Relaxed surfaces of ScHf5Si4 (Amm2)

Miller indices refer to the conventional cell with roughly a = 3.7 Å, b = 9.9 Å, c = 9.9 Å. A slab's termination, or an adsorbate's site, needn't be the most stable one. Unless it was free, the lattice is the bulk crystal's, which may come from another functional.

A (011) slab (10 Hf, 2 Sc and 8 Si atoms), relaxed in r2SCAN with the first 7 atoms held:
20
Lattice="3.6848 0 0 0 7.0145 0 0 0 28.1587" pbc="T T F"
Si 0 4.356 11.867
Hf 1.842 2.273 12.218
Sc 1.842 5.789 13.292
Si 0 0.874 13.644
Hf 0 3.492 14.514
Si 0 6.154 15.389
Hf 1.842 1.229 15.733
Hf 0 3.477 7.616
Si 0 6.125 8.35
Hf 1.842 1.173 8.721
Hf 1.842 4.689 9.776
Si 0 2.612 10.124
Hf 0 6.996 10.986
Hf 1.842 4.729 16.81
Si 0 2.652 17.162
Hf 0 7.014 17.978
Si 0 4.392 18.891
Hf 1.842 2.256 19.236
Sc 1.842 5.92 20.267
Si 0 0.817 20.585

A (131) slab (25 Hf, 5 Sc and 20 Si atoms), relaxed in r2SCAN with the first 17 atoms held:
50
Lattice="7.9235 0 0 -3.3917 9.5923 0 0 0 26.137" pbc="T T F"
Hf 4.51 7.031 11.481
Sc -1.486 4.617 12.271
Si 6.972 1.856 12.385
Si 0.465 9.042 12.391
Hf 1.16 0.164 12.634
Hf 1.405 3.339 12.693
Hf 1.627 6.518 12.734
Si 3.723 4.806 12.99
Si -1.074 7.226 12.979
Hf 4.265 2.054 13.101
Hf 2.797 9.256 13.866
Sc 4.724 6.842 14.656
Si 2.143 1.674 14.777
Si 5.258 4.081 14.77
Hf -0.553 2.389 15.019
Hf -0.309 5.564 15.079
Hf -0.087 8.743 15.12
Si -0.893 7.001 7.529
Sc 1.869 0.144 7.564
Si 3.943 4.532 7.596
Hf 1.262 5.334 7.982
Hf 1.35 8.489 8.004
Si 7.091 0.196 8.051
Hf 5.085 2.012 8.098
Si 2.427 2.811 8.173
Hf 4.27 7.106 8.403
Hf 6.187 4.865 9.065
Sc 0.222 2.383 9.735
Si 2.163 6.836 10.037
Si -2.664 9.217 9.986
Hf 3.11 1.095 10.262
Hf -0.532 7.539 10.269
Hf 3.319 4.296 10.376
Si 5.441 2.602 10.614
Si 0.61 4.984 10.578
Hf 2.579 9.44 10.707
Si 2.04 7.046 15.358
Si -2.797 9.426 15.376
Hf 2.546 4.291 15.487
Hf 4.434 1.968 16.46
Sc 2.997 9.098 17.062
Si 0.461 3.897 17.272
Hf 5.721 4.654 17.279
Hf 1.548 1.347 17.407
Si 3.553 6.327 17.388
Hf -1.937 7.748 17.392
Hf 0.816 6.554 17.675
Si 6.825 2.125 17.792
Si 0.257 9.256 17.868
Hf 2.938 3.895 18.407

A (113) slab (25 Hf, 5 Sc and 20 Si atoms), relaxed in r2SCAN with the first 17 atoms held:
50
Lattice="7.9235 0 0 3.4628 9.5668 0 0 0 26.1791" pbc="T T F"
Hf 4.832 1.101 11.504
Hf 6.337 8.279 12.284
Si 8.864 3.129 12.411
Si 5.781 5.534 12.39
Sc 3.655 3.833 12.652
Hf 3.441 7.014 12.693
Hf 7.692 0.602 12.756
Si 2.476 1.302 13.006
Si 9.033 8.47 13.014
Hf 8.482 5.727 13.114
Hf 6.546 3.32 13.895
Hf 4.588 0.931 14.675
Si 2.654 5.348 14.803
Si 7.494 7.752 14.782
Sc 5.369 6.051 15.044
Hf 1.482 2.82 15.148
Hf 5.155 9.232 15.085
Si 2.361 1.177 7.547
Si 8.838 8.206 7.6
Hf 2.94 3.833 7.689
Sc 3.642 8.967 7.888
Hf 8.012 2.646 7.989
Si 5.627 3.942 8.073
Hf 7.71 5.716 8.117
Si 2.435 6.452 8.19
Hf 5.06 1.244 8.405
Hf 6.634 8.536 9.105
Hf 4.631 6.052 9.782
Si 7.174 0.929 10.008
Si 4.113 3.31 10.021
Sc 1.964 1.638 10.285
Hf 9.649 4.782 10.298
Hf 9.462 7.952 10.381
Si 7.318 6.281 10.64
Si 4.254 8.64 10.578
Hf 6.775 3.526 10.706
Si 7.267 1.121 15.378
Si 4.196 3.502 15.393
Hf 10.19 7.962 15.506
Hf 8.304 5.609 16.477
Hf 6.329 3.172 16.993
Si 4.346 7.545 17.305
Si 5.747 0.44 17.369
Hf 3.349 1.852 17.417
Sc 7.006 8.318 17.353
Hf 3.255 4.993 17.45
Hf 0.54 0.64 17.704
Si 5.925 5.733 17.818
Si 9.018 3.316 17.875
Hf 9.85 7.56 18.421

A (122) slab (25 Hf, 5 Sc and 20 Si atoms), relaxed in r2SCAN with the first 14 atoms held:
50
Lattice="7.0145 0 0 0.0402 10.1742 0 0 0 26.4254" pbc="T T F"
Si 2.658 4.491 11.293
Si 0.901 9.568 11.304
Si 6.141 3.266 12.581
Si 4.397 8.352 12.582
Hf 5.785 0.492 12.823
Hf 4.742 5.584 12.818
Hf 3.522 2.666 13.211
Hf 7.03 7.767 13.197
Sc 1.225 4.843 13.596
Hf 2.319 9.933 13.594
Si 0.861 2.063 13.845
Si 2.658 7.161 13.834
Si 4.357 0.847 15.122
Si 6.141 5.935 15.121
Si 4.458 3.003 7.472
Si 6.087 8.06 7.45
Hf 4.822 0.228 7.885
Hf 5.735 5.315 7.889
Hf 6.986 2.509 8.226
Hf 3.571 7.55 8.241
Sc 1.201 9.676 8.517
Si 2.657 1.844 8.614
Hf 2.359 4.592 8.583
Si 0.9 6.903 8.596
Si 6.151 0.626 10.074
Si 4.387 5.712 10.085
Hf 4.721 2.92 10.292
Hf 5.842 7.996 10.292
Hf 0.028 5.063 10.611
Hf 3.543 10.145 10.622
Hf 2.293 7.263 11.043
Sc 1.246 2.175 11.053
Hf 5.758 3.163 15.363
Hf 4.758 8.258 15.366
Hf 6.973 0.295 15.797
Hf 3.536 5.362 15.783
Hf 2.301 2.422 16.118
Sc 1.207 7.516 16.136
Si 0.844 4.702 16.343
Si 2.67 9.807 16.386
Hf 4.675 0.774 17.831
Si 4.385 3.524 17.792
Hf 5.822 5.85 17.831
Si 6.107 8.607 17.832
Hf 0.025 2.878 18.185
Hf 3.497 7.909 18.187
Hf 2.224 5.099 18.512
Sc 1.238 0.005 18.632
Si 2.586 2.335 18.922
Si 0.93 7.384 18.943

A (001) slab (30 Hf, 6 Sc and 24 Si atoms), relaxed in r2SCAN with the first 24 atoms held:
60
Lattice="7.3696 0 0 0 9.8916 0 0 0 29.9226" pbc="T T F"
Sc 1.842 0 11.973
Sc 5.527 0 11.973
Si 0 4.946 12.474
Si 3.685 4.946 12.474
Si 0 1.23 13.709
Si 3.685 1.23 13.709
Hf 1.842 3.228 13.696
Hf 5.527 3.228 13.696
Hf 1.842 6.664 13.696
Hf 5.527 6.664 13.696
Si 0 8.661 13.709
Si 3.685 8.661 13.709
Si 0 4.946 14.926
Si 3.685 4.946 14.926
Hf 1.842 0 15.434
Hf 5.527 0 15.434
Hf 0 2.459 16.179
Hf 3.685 2.459 16.179
Hf 0 7.432 16.179
Hf 3.685 7.432 16.179
Sc 1.842 4.946 16.947
Sc 5.527 4.946 16.947
Si 0 0 17.448
Si 3.685 0 17.448
Si 0 0 7.636
Si 3.685 3.708 8.704
Si 3.685 6.184 8.704
Hf 1.782 1.752 8.784
Hf 5.587 1.752 8.784
Si 0 3.729 8.777
Si 0 6.163 8.777
Hf 1.782 8.14 8.784
Hf 5.587 8.14 8.784
Si 3.685 0 9.794
Si 0 0 10.015
Hf 1.859 4.946 10.393
Hf 5.51 4.946 10.393
Hf 0 2.488 11.248
Hf 3.685 2.485 11.21
Hf 0 7.403 11.248
Hf 3.685 7.407 11.21
Hf 1.837 1.705 18.703
Hf 5.533 1.705 18.703
Si 0 3.697 18.666
Si 3.685 3.702 18.675
Si 0 6.194 18.666
Si 3.685 6.19 18.675
Hf 1.837 8.186 18.703
Hf 5.533 8.186 18.703
Si 0 0 19.925
Si 3.685 0 19.932
Hf 1.833 4.946 20.328
Hf 5.537 4.946 20.328
Hf 0 2.52 21.122
Hf 3.685 2.514 21.15
Hf 0 7.372 21.122
Hf 3.685 7.378 21.15
Sc 1.806 0 21.88
Sc 5.564 0 21.88
Si 3.685 4.946 22.248

A (010) slab (30 Hf, 6 Sc and 24 Si atoms), relaxed in r2SCAN with the first 24 atoms held:
60
Lattice="7.3696 0 0 0 9.9484 0 0 0 29.8373" pbc="T T F"
Si 0 4.983 12.446
Si 3.685 4.983 12.446
Hf 1.842 9.944 12.934
Hf 5.527 9.944 12.934
Hf 0 2.479 13.702
Hf 3.685 2.479 13.702
Hf 0 7.454 13.675
Hf 3.685 7.454 13.675
Hf 1.842 4.97 14.443
Hf 5.527 4.97 14.443
Si 0 0.009 14.931
Si 3.685 0.009 14.931
Hf 1.842 1.734 16.161
Hf 5.527 1.734 16.161
Si 0 3.748 16.161
Si 3.685 3.748 16.161
Si 0 6.2 16.161
Si 3.685 6.2 16.161
Sc 1.842 8.221 16.161
Sc 5.527 8.221 16.161
Si 0 0.009 17.392
Si 3.685 0.009 17.392
Hf 1.842 4.97 17.879
Hf 5.527 4.97 17.879
Si 0 9.938 7.642
Hf 1.891 4.981 8.122
Hf 5.479 4.981 8.122
Hf 0 2.463 8.697
Hf 3.685 2.494 8.729
Hf 0 7.459 8.711
Hf 3.685 7.437 8.751
Hf 1.855 9.938 9.551
Hf 5.514 9.938 9.551
Si 0 4.986 9.977
Si 3.685 4.976 10.01
Si 0 1.237 11.191
Si 3.685 1.242 11.201
Sc 1.844 3.242 11.192
Sc 5.525 3.242 11.192
Hf 1.848 6.707 11.192
Hf 5.522 6.707 11.192
Si 0 8.705 11.2
Si 3.685 8.703 11.208
Hf 0 2.487 18.63
Hf 3.685 2.484 18.598
Hf 0 7.459 18.625
Hf 3.685 7.456 18.59
Hf 1.828 9.943 19.43
Hf 5.541 9.943 19.43
Si 3.685 4.968 19.848
Si 0 4.984 20.004
Si 3.685 1.215 21.023
Hf 1.904 6.767 21.021
Hf 5.465 6.767 21.021
Si 0 1.222 21.085
Si 0 8.713 21.119
Si 3.685 8.741 21.055
Sc 1.889 3.22 21.2
Sc 5.481 3.22 21.2
Si 3.685 5.081 22.221

A (021) slab (25 Hf, 5 Sc and 20 Si atoms), relaxed in r2SCAN with the first 16 atoms held:
50
Lattice="3.6848 0 0 0 22.2199 0 0 0 24.9805" pbc="T T F"
Sc 1.842 14.017 10.614
Hf 1.842 10.342 10.705
Si 0 3.356 10.837
Si 0 5.551 11.929
Hf 1.842 20.779 12.057
Hf 1.842 17.116 12.155
Hf 0 1.125 12.475
Si 0 9.464 12.5
Hf 0 12.223 12.499
Si 0 15.025 12.489
Sc 1.842 7.361 12.829
Hf 1.842 3.686 12.92
Si 0 18.92 13.052
Si 0 21.115 14.143
Hf 1.842 14.124 14.272
Hf 1.842 10.461 14.369
Si 0 18.701 7.593
Hf 1.842 11.917 7.767
Hf 1.842 8.097 7.939
Si 0 6.123 8.025
Hf 0 14.411 8.03
Si 0 0.575 8.096
Hf 0 3.332 8.158
Sc 1.842 20.676 8.231
Si 0 10.002 8.603
Hf 1.842 17.034 8.557
Si 0 12.23 9.723
Hf 1.842 5.205 9.824
Hf 1.842 1.567 9.937
Si 0 21.683 10.234
Hf 0 7.781 10.275
Si 0 16.087 10.289
Hf 0 18.881 10.304
Si 0 2.799 14.731
Hf 0 5.58 14.665
Si 0 8.396 14.715
Hf 0 16.68 14.712
Sc 1.842 0.703 15.092
Hf 1.842 19.26 15.125
Si 0 12.236 15.244
Hf 1.842 7.416 16.448
Si 0 14.447 16.376
Hf 1.842 3.844 16.624
Hf 0 21.071 16.836
Si 0 1.757 16.9
Hf 0 10.054 16.927
Si 0 18.364 16.93
Hf 1.842 12.51 17.191
Sc 1.842 16.348 17.167
Si 0 5.698 17.372

A (012) slab (25 Hf, 5 Sc and 20 Si atoms), relaxed in r2SCAN with the first 15 atoms held:
50
Lattice="3.6848 0 0 0 22.1437 0 0 0 25.0046" pbc="T T F"
Hf 1.842 16.269 10.71
Si 0 1.103 10.839
Si 0 21.049 11.944
Sc 1.842 5.877 12.062
Hf 1.842 9.535 12.151
Hf 0 3.311 12.493
Si 0 11.622 12.478
Hf 0 14.407 12.481
Si 0 17.174 12.51
Hf 1.842 19.258 12.83
Hf 1.842 0.779 12.932
Si 0 7.756 13.061
Si 0 5.558 14.166
Sc 1.842 12.53 14.284
Hf 1.842 16.188 14.373
Si 0 7.837 7.592
Sc 1.842 14.695 7.676
Hf 1.842 18.492 7.932
Si 0 20.47 8.011
Hf 0 1.131 8.122
Si 0 3.89 8.065
Hf 0 12.104 8.055
Hf 1.842 5.983 8.358
Hf 1.842 9.555 8.521
Si 0 16.618 8.616
Si 0 14.372 9.685
Sc 1.842 21.394 9.83
Hf 1.842 2.872 9.898
Si 0 4.961 10.238
Hf 0 7.747 10.309
Si 0 10.533 10.282
Hf 0 18.814 10.282
Hf 1.842 12.598 10.59
Si 0 1.705 14.731
Hf 0 9.98 14.707
Si 0 18.255 14.729
Hf 0 21.056 14.675
Hf 1.842 3.792 15.075
Hf 1.842 7.413 15.167
Si 0 14.417 15.247
Si 0 12.205 16.438
Sc 1.842 19.248 16.541
Hf 1.842 0.712 16.607
Hf 0 5.546 16.84
Si 0 2.784 16.916
Hf 0 16.547 16.934
Si 0 8.336 16.955
Hf 1.842 10.298 17.064
Hf 1.842 14.139 17.19
Si 0 21.033 17.403

A (102) slab (20 Hf, 4 Sc and 16 Si atoms), relaxed in r2SCAN with the first 15 atoms held:
40
Lattice="7.9235 0 0 -1.7492 7.728 0 0 0 26.3968" pbc="T T F"
Hf 3.092 0.678 11.485
Hf 1.155 3.208 11.487
Hf 6.196 4.563 11.485
Hf 3.3 5.893 11.487
Si 0.604 5.848 12.24
Hf -1.518 7.543 12.521
Si 5.448 0.404 12.975
Si 6.983 2.326 12.975
Sc 4.269 2.92 13.422
Si 2.143 4.618 13.699
Hf 1.378 2.047 14.445
Hf -0.558 4.577 14.448
Hf 4.482 5.932 14.445
Hf 1.586 7.262 14.448
Si -1.11 7.217 15.201
Sc 7.701 0.178 7.615
Si 5.516 1.924 7.747
Hf 2.873 1.819 8.643
Hf -0.083 3.229 8.58
Hf 5.034 4.524 8.643
Hf 3.007 7.096 8.58
Si 2.302 4.491 9.124
Hf 0.157 6.205 9.627
Si 0.741 0.991 10.018
Si 5.371 6.786 10.018
Sc 5.957 1.571 10.503
Si 3.822 3.277 10.758
Hf 6.452 1.176 15.452
Si 3.732 1.751 15.93
Si 5.29 3.701 15.93
Sc 2.543 4.298 16.312
Si 0.383 6.024 16.787
Hf 1.605 0.964 17.381
Hf -0.267 3.382 17.431
Hf 5.588 5.95 17.381
Hf 2.817 7.241 17.431
Si 6.847 0.86 18.207
Hf 4.742 2.542 18.295
Si 2.177 3.123 18.854
Si 3.608 4.915 18.854

A (031) slab (20 Hf, 4 Sc and 16 Si atoms), relaxed in r2SCAN with the first 16 atoms held:
40
Lattice="3.6848 0 0 0 15.7208 0 0 0 27.0383" pbc="T T F"
Si 0 3.558 11.264
Si 0 15.342 11.255
Hf 0 12.57 11.66
Si 0 5.885 12.035
Si 0 9.839 12.049
Sc 1.842 7.803 12.671
Hf 1.842 14.702 13.147
Hf 0 1.58 13.199
Hf 1.842 4.177 13.279
Hf 1.842 11.089 13.76
Si 0 9.065 14.385
Si 0 13.001 14.393
Hf 0 6.293 14.79
Si 0 3.561 15.179
Si 0 15.328 15.165
Sc 1.842 1.526 15.8
Hf 1.842 7.894 7.749
Si 0 5.94 8.105
Si 0 9.802 8.122
Hf 0 3.165 8.618
Si 0 0.448 8.966
Si 0 12.098 8.957
Sc 1.842 14.106 9.357
Hf 1.842 5.243 9.995
Hf 0 7.837 10.146
Hf 1.842 10.435 10.104
Hf 1.842 1.663 10.638
Hf 1.842 8.415 16.306
Hf 0 11.012 16.354
Hf 1.842 13.619 16.393
Hf 1.842 4.802 16.902
Si 0 2.795 17.485
Si 0 6.68 17.504
Hf 0 0.026 17.966
Si 0 9.04 18.344
Si 0 12.997 18.306
Sc 1.842 11.059 18.841
Hf 1.842 2.254 19.26
Hf 1.842 7.218 19.377
Hf 0 4.727 19.451

A (013) slab (20 Hf, 4 Sc and 16 Si atoms), relaxed in r2SCAN with the first 16 atoms held:
40
Lattice="3.6848 0 0 0 15.6489 0 0 0 27.0925" pbc="T T F"
Hf 1.842 9.33 11.252
Si 0 7.44 11.9
Si 0 11.349 11.872
Hf 0 14.105 12.27
Si 0 1.191 12.692
Si 0 5.107 12.682
Hf 1.842 3.209 13.304
Sc 1.842 11.992 13.788
Hf 1.842 6.821 13.926
Hf 0 9.39 13.851
Hf 1.842 15.6 14.396
Si 0 1.971 15.016
Si 0 13.71 15.044
Hf 0 4.727 15.415
Si 0 7.462 15.836
Si 0 11.377 15.826
Hf 0 12.44 7.589
Sc 1.842 15.051 7.566
Hf 1.842 10.018 7.776
Hf 1.842 3.131 8.34
Si 0 1.179 8.75
Si 0 5.063 8.69
Hf 0 7.873 9.079
Si 0 14.459 9.505
Si 0 10.577 9.576
Hf 1.842 12.588 10.145
Sc 1.842 5.727 10.629
Hf 0 3.112 10.721
Hf 1.842 0.527 10.774
Hf 1.842 9.489 16.466
Hf 0 0.01 16.94
Sc 1.842 2.613 16.993
Hf 1.842 13.076 17.086
Hf 1.842 6.24 17.59
Si 0 8.248 18.148
Si 0 4.308 18.176
Hf 0 10.995 18.47
Si 0 1.97 19.002
Si 0 13.756 18.985
Hf 1.842 0.061 19.363

A (120) slab (20 Hf, 4 Sc and 16 Si atoms), relaxed in r2SCAN with the first 15 atoms held:
40
Lattice="7.9235 0 0 1.6781 7.7437 0 0 0 26.3685" pbc="T T F"
Si 8.661 6.974 11.19
Hf 6.196 1.812 11.94
Hf 8.119 4.321 11.932
Hf 3.056 5.67 11.924
Sc 5.947 7.015 11.932
Si 5.412 4.353 12.675
Hf 3.3 2.667 12.959
Si 2.143 0.154 13.41
Si 0.604 2.062 13.41
Hf 9.043 7.299 13.861
Si 6.948 5.592 14.145
Hf 4.482 0.43 14.895
Hf 6.406 2.939 14.887
Hf 1.342 4.288 14.879
Sc 4.233 5.633 14.887
Si 3.957 4.711 7.543
Si 5.392 2.912 7.553
Hf 2.823 2.326 8.098
Si 0.771 0.604 8.172
Sc 5.995 0.68 8.937
Hf 7.832 3.142 8.958
Hf 1.961 5.692 9.003
Hf 4.7 6.986 8.954
Si 7.161 5.749 9.591
Hf 5.017 4.056 10.079
Si 3.864 1.512 10.448
Si 2.296 3.449 10.469
Hf 1.148 0.93 10.929
Si 3.728 3.007 15.633
Hf 1.613 1.303 15.881
Si 6.842 0.709 16.312
Si 2.158 6.528 16.354
Hf 7.376 5.961 16.755
Si 5.266 4.23 17.29
Hf 4.719 1.524 17.731
Hf 7.614 2.901 17.781
Sc 2.527 4.263 17.815
Hf 4.49 6.865 17.791
Si 2.039 1.617 18.628
Hf 9.521 7.737 18.65
